Relaxed surfaces of Mn2CrSbO6 (R3)

Miller indices refer to the conventional cell with roughly a = 5.2 Å, c = 14.2 Å. A slab's termination, or an adsorbate's site, needn't be the most stable one. Unless it was free, the lattice is the bulk crystal's, which may come from another functional.

A (11-23) slab (10 Cr, 20 Mn, 60 O and 10 Sb atoms), relaxed in r2SCAN+U with the first 32 atoms held:
100
Lattice="9.0332 0 0 -3.0111 10.9581 0 0 0 25.6157" pbc="T T F"
Mn 3.011 4.577 10.724
Mn 1.506 10.056 10.724
O 0.117 1.115 10.799
O -1.388 6.594 10.799
Cr 0 2.967 11.595
Cr -1.506 8.446 11.595
Sb 6.022 2.724 11.727
Sb 4.517 8.203 11.727
O 5.912 4.575 12.517
O 4.407 10.054 12.517
Mn 3.011 1.119 12.596
O 0.196 4.646 12.648
Mn 1.506 6.598 12.596
O -1.309 10.125 12.648
O 7.605 2.196 12.797
O 2.925 4.736 12.816
O 6.099 7.675 12.797
O 1.419 10.215 12.816
Mn 0 0.339 13.018
O 1.311 2.293 12.975
Mn -1.506 5.818 13.018
O -0.194 7.772 12.975
O 4.634 2.356 13.093
O 3.128 7.835 13.093
Cr 4.517 4.208 13.889
Cr 3.011 9.687 13.889
Sb 1.506 3.965 14.02
Sb 0 9.445 14.02
O 2.901 0.337 14.81
O 1.395 5.816 14.81
Mn 7.528 2.36 14.889
Mn 6.022 7.839 14.889
Sb 6.094 0.249 7.216
Sb 4.589 5.729 7.216
O 5.978 2.045 8.005
O 4.473 7.524 8.005
O 0.303 2.539 8.127
O -1.203 8.018 8.127
O 2.854 2.471 8.289
Mn 1.544 4.011 8.306
O 6.038 5.085 8.305
O 1.348 7.95 8.289
Mn 0.038 9.49 8.306
O 4.532 10.564 8.305
Mn 7.464 3.51 8.436
O 0.022 5.199 8.404
O 2.975 5.355 8.428
Mn 5.959 8.989 8.436
O -1.483 10.678 8.404
O 1.47 10.834 8.428
Cr 4.463 1.783 9.3
Cr 2.958 7.262 9.3
Sb 1.476 1.436 9.363
Sb -0.029 6.915 9.363
O 1.442 3.313 10.333
Mn 5.991 5.391 10.333
O -0.063 8.792 10.333
Mn 4.486 10.87 10.333
O 4.702 3.406 10.373
O 3.196 8.885 10.373
O 3.07 0.984 10.484
O 7.437 3.492 10.535
O 1.564 6.463 10.484
O 5.931 8.971 10.535
O 5.769 1.047 10.681
O 4.263 6.526 10.681
O 6.27 0.416 14.995
O 4.764 5.895 14.995
O 3.086 3.431 15.086
O 1.58 8.91 15.086
O -0.072 0.518 15.158
Mn 4.503 1.564 15.235
O 5.836 3.504 15.239
O -1.577 5.997 15.158
Mn 2.998 7.043 15.235
O 4.331 8.983 15.239
O 0.046 3.633 15.294
O -1.46 9.112 15.294
Sb 6.101 5.125 16.33
Cr 0.039 5.478 16.301
Sb 4.595 10.604 16.33
Cr -1.467 10.957 16.301
O 1.464 1.759 17.224
Mn 2.899 3.309 17.211
O -0.042 7.238 17.224
Mn 1.394 8.789 17.211
O 7.55 1.534 17.265
O 4.424 1.97 17.327
Mn 0.023 2.932 17.342
O 6.044 7.013 17.266
O 2.918 7.449 17.327
Mn -1.483 8.411 17.342
O 7.647 4.47 17.353
O 6.142 9.949 17.353
O 1.196 4.392 17.502
O -0.31 9.871 17.502
O 4.592 4.874 17.636
O 3.087 10.353 17.637
Cr 5.828 1.207 17.994
Cr 4.322 6.687 17.994

A (2-1-13) slab (10 Cr, 20 Mn, 60 O and 10 Sb atoms), relaxed in r2SCAN+U with the first 32 atoms held:
100
Lattice="9.0332 0 0 -3.0111 10.9581 0 0 0 25.3247" pbc="T T F"
O -0.194 1.958 10.623
O -1.7 7.437 10.623
O 3.128 1.894 10.741
O 1.623 7.373 10.741
Mn 1.506 5.092 11.305
Mn 0 10.571 11.305
Mn 6.022 0.393 11.727
Mn 4.517 5.872 11.727
O 4.407 3.59 12.283
O 2.901 9.069 12.283
O 7.724 3.519 12.414
O 6.218 8.998 12.414
Sb 0 1.998 12.596
O 1.419 3.428 12.582
Sb -1.506 7.477 12.596
O -0.086 8.907 12.582
O 1.583 0.813 12.738
Cr 3.011 2.241 12.727
O 0.077 6.293 12.738
Cr 1.506 7.72 12.727
O 4.322 0.717 12.917
O 2.817 6.196 12.917
O 7.645 0.653 13.034
O 6.139 6.132 13.034
Mn 6.022 3.851 13.598
Mn 4.517 9.33 13.598
Mn 0 4.631 14.02
Mn -1.506 10.11 14.02
O -0.11 2.349 14.576
O -1.616 7.828 14.576
O 3.207 2.278 14.708
O 1.702 7.757 14.708
Mn 5.894 2.449 7.579
Mn 4.389 7.928 7.579
O 5.952 0.528 7.731
O 4.447 6.007 7.731
O 0.275 0.536 7.839
O -1.23 6.016 7.839
O 1.552 3.43 7.983
O 0.047 8.909 7.983
O 2.965 0.488 8.071
O 1.46 5.968 8.071
Sb 0.017 4.606 8.176
Cr 3.025 4.83 8.212
Sb -1.489 10.085 8.176
Cr 1.52 10.309 8.212
O 7.66 3.175 8.366
O 4.316 3.299 8.368
O 6.155 8.654 8.366
O 2.81 8.778 8.368
Mn 7.603 0.68 8.95
Mn 6.098 6.16 8.95
Mn 1.592 1.809 9.237
Mn 0.086 7.288 9.237
O -0.12 4.769 10.103
O 3.187 4.759 10.131
O -1.625 10.248 10.103
O 1.681 10.238 10.131
Sb 4.507 3.239 10.326
O 5.94 4.649 10.341
Sb 3.001 8.719 10.326
O 4.434 10.128 10.341
O 6.079 2.033 10.393
Cr 7.52 3.428 10.448
O 4.573 7.512 10.394
Cr 6.014 8.907 10.448
Sb 4.497 0.802 14.897
Sb 2.991 6.281 14.897
Cr 7.532 0.988 14.985
O 5.954 2.206 14.975
O 4.57 5.074 14.992
Cr 6.027 6.467 14.985
O 4.449 7.685 14.976
O 3.064 10.553 14.992
O 7.318 4.932 15.131
O 5.812 10.412 15.131
O 1.577 4.964 15.29
O 0.07 10.443 15.29
Mn 1.432 2.461 16.148
Mn -0.074 7.94 16.149
Mn 4.321 3.562 16.395
Mn 2.815 9.041 16.396
O 4.401 1.016 16.92
O 2.896 6.495 16.92
O 7.738 0.92 16.963
O 6.236 6.399 16.962
Sb 7.531 4.91 17.071
Sb 6.024 10.39 17.071
Cr 1.48 5.066 17.205
Cr -0.027 10.546 17.205
O 0.021 3.732 17.285
O -1.486 9.212 17.286
O 1.39 0.785 17.352
O 2.668 3.658 17.389
O -0.114 6.262 17.352
O 1.161 9.138 17.39
Mn 6.124 1.75 17.617
Mn 4.622 7.229 17.615
O 6.109 3.738 17.68
O 4.603 9.217 17.679

A (01-12) slab (6 Cr, 12 Mn, 36 O and 6 Sb atoms), relaxed in r2SCAN+U with the first 20 atoms held:
60
Lattice="5.2153 0 0 0 11.3643 0 0 0 24.4533" pbc="T T F"
O 1.915 0.451 10.97
O 1.915 6.133 10.97
O 0.892 3.391 11.16
O 0.892 9.073 11.16
Mn 0 1.222 11.35
Mn 0 6.904 11.35
Sb 2.608 4.32 11.511
Sb 2.608 10.002 11.511
O 3.634 2.759 12.172
O 3.634 8.441 12.172
O 4.183 5.323 12.267
O 4.183 11.005 12.267
Cr 0 3.756 12.934
Cr 0 9.438 12.934
Mn 2.608 1.177 13.097
Mn 2.608 6.859 13.097
O 1.725 4.687 13.284
O 1.725 10.37 13.284
O 0.689 1.939 13.483
O 0.689 7.622 13.483
O 4.487 2.813 7.164
O 4.487 8.496 7.164
O 3.497 0.003 7.349
O 3.496 5.685 7.349
Mn 2.731 3.691 7.616
Mn 2.732 9.373 7.616
Sb 5.13 1.059 7.701
Sb 5.13 6.74 7.7
O 1.608 2.039 8.342
O 1.054 5.143 8.278
O 1.608 7.722 8.342
O 1.054 10.825 8.278
Cr 2.595 0.472 9.081
Cr 2.595 6.154 9.081
Mn 0.031 3.587 9.26
Mn 0.031 9.268 9.26
O 4.331 1.379 9.478
O 4.331 7.061 9.477
O 3.305 4.333 9.649
O 3.305 10.016 9.649
O 4.521 3.755 14.76
O 4.521 9.437 14.76
O 3.492 1.044 14.93
O 3.492 6.726 14.93
Mn 2.582 4.504 15.256
Mn 2.582 10.186 15.256
Sb 0.011 1.941 15.364
Sb 0.011 7.623 15.364
O 0.987 0.355 16.043
O 0.987 6.037 16.043
O 1.552 2.935 16.153
O 1.552 8.617 16.153
Cr 2.694 1.308 16.659
Cr 2.694 6.99 16.659
Mn 5.035 4.444 16.854
Mn 5.035 10.126 16.854
O 4.269 2.359 17.046
O 4.269 8.041 17.046
O 3.29 5.308 17.133
O 3.29 10.99 17.133

A (01-12) slab (6 Cr, 12 Mn, 36 O and 6 Sb atoms, net moment 0.6 μB), relaxed in r2SCAN+U with the first 20 atoms held:
60
Lattice="5.2153 0 0 0 11.3643 0 0 0 24.4533" pbc="T T F"
O 1.915 0.451 10.97
O 1.915 6.133 10.97
O 0.892 3.391 11.16
O 0.892 9.073 11.16
Mn 0 1.222 11.35
Mn 0 6.904 11.35
Sb 2.608 4.32 11.511
Sb 2.608 10.002 11.511
O 3.634 2.759 12.172
O 3.634 8.441 12.172
O 4.183 5.323 12.267
O 4.183 11.005 12.267
Cr 0 3.756 12.934
Cr 0 9.438 12.934
Mn 2.608 1.177 13.097
Mn 2.608 6.859 13.097
O 1.725 4.687 13.284
O 1.725 10.37 13.284
O 0.689 1.939 13.483
O 0.689 7.622 13.483
O 4.491 2.781 7.148
O 4.519 8.555 7.227
O 3.512 0.021 7.357
O 3.494 5.66 7.361
Mn 2.723 3.707 7.617
Sb 5.176 6.725 7.598
Mn 2.737 9.354 7.619
Sb 5.111 1.069 7.771
O 1.591 2.027 8.34
O 1.103 5.117 8.304
O 1.031 10.848 8.265
O 1.653 7.725 8.355
Cr 2.583 0.464 9.086
Cr 2.628 6.159 9.068
Mn 0.029 9.199 9.222
Mn 0.034 3.646 9.269
O 4.393 7.025 9.435
O 4.298 1.391 9.517
O 3.317 4.317 9.666
O 3.3 10.02 9.655
O 4.514 3.752 14.768
O 4.515 9.434 14.768
O 3.494 1.032 14.93
O 3.495 6.715 14.93
Mn 2.578 4.507 15.242
Mn 2.579 10.189 15.244
Sb 0.012 1.935 15.357
Sb 0.012 7.619 15.357
O 0.989 0.349 16.036
O 0.989 6.031 16.034
O 1.558 2.929 16.146
O 1.558 8.611 16.147
Cr 2.694 1.299 16.653
Cr 2.694 6.98 16.652
Mn 5.037 4.434 16.843
Mn 5.037 10.117 16.846
O 4.272 2.342 17.045
O 4.272 8.022 17.045
O 3.275 5.292 17.116
O 3.278 10.976 17.117
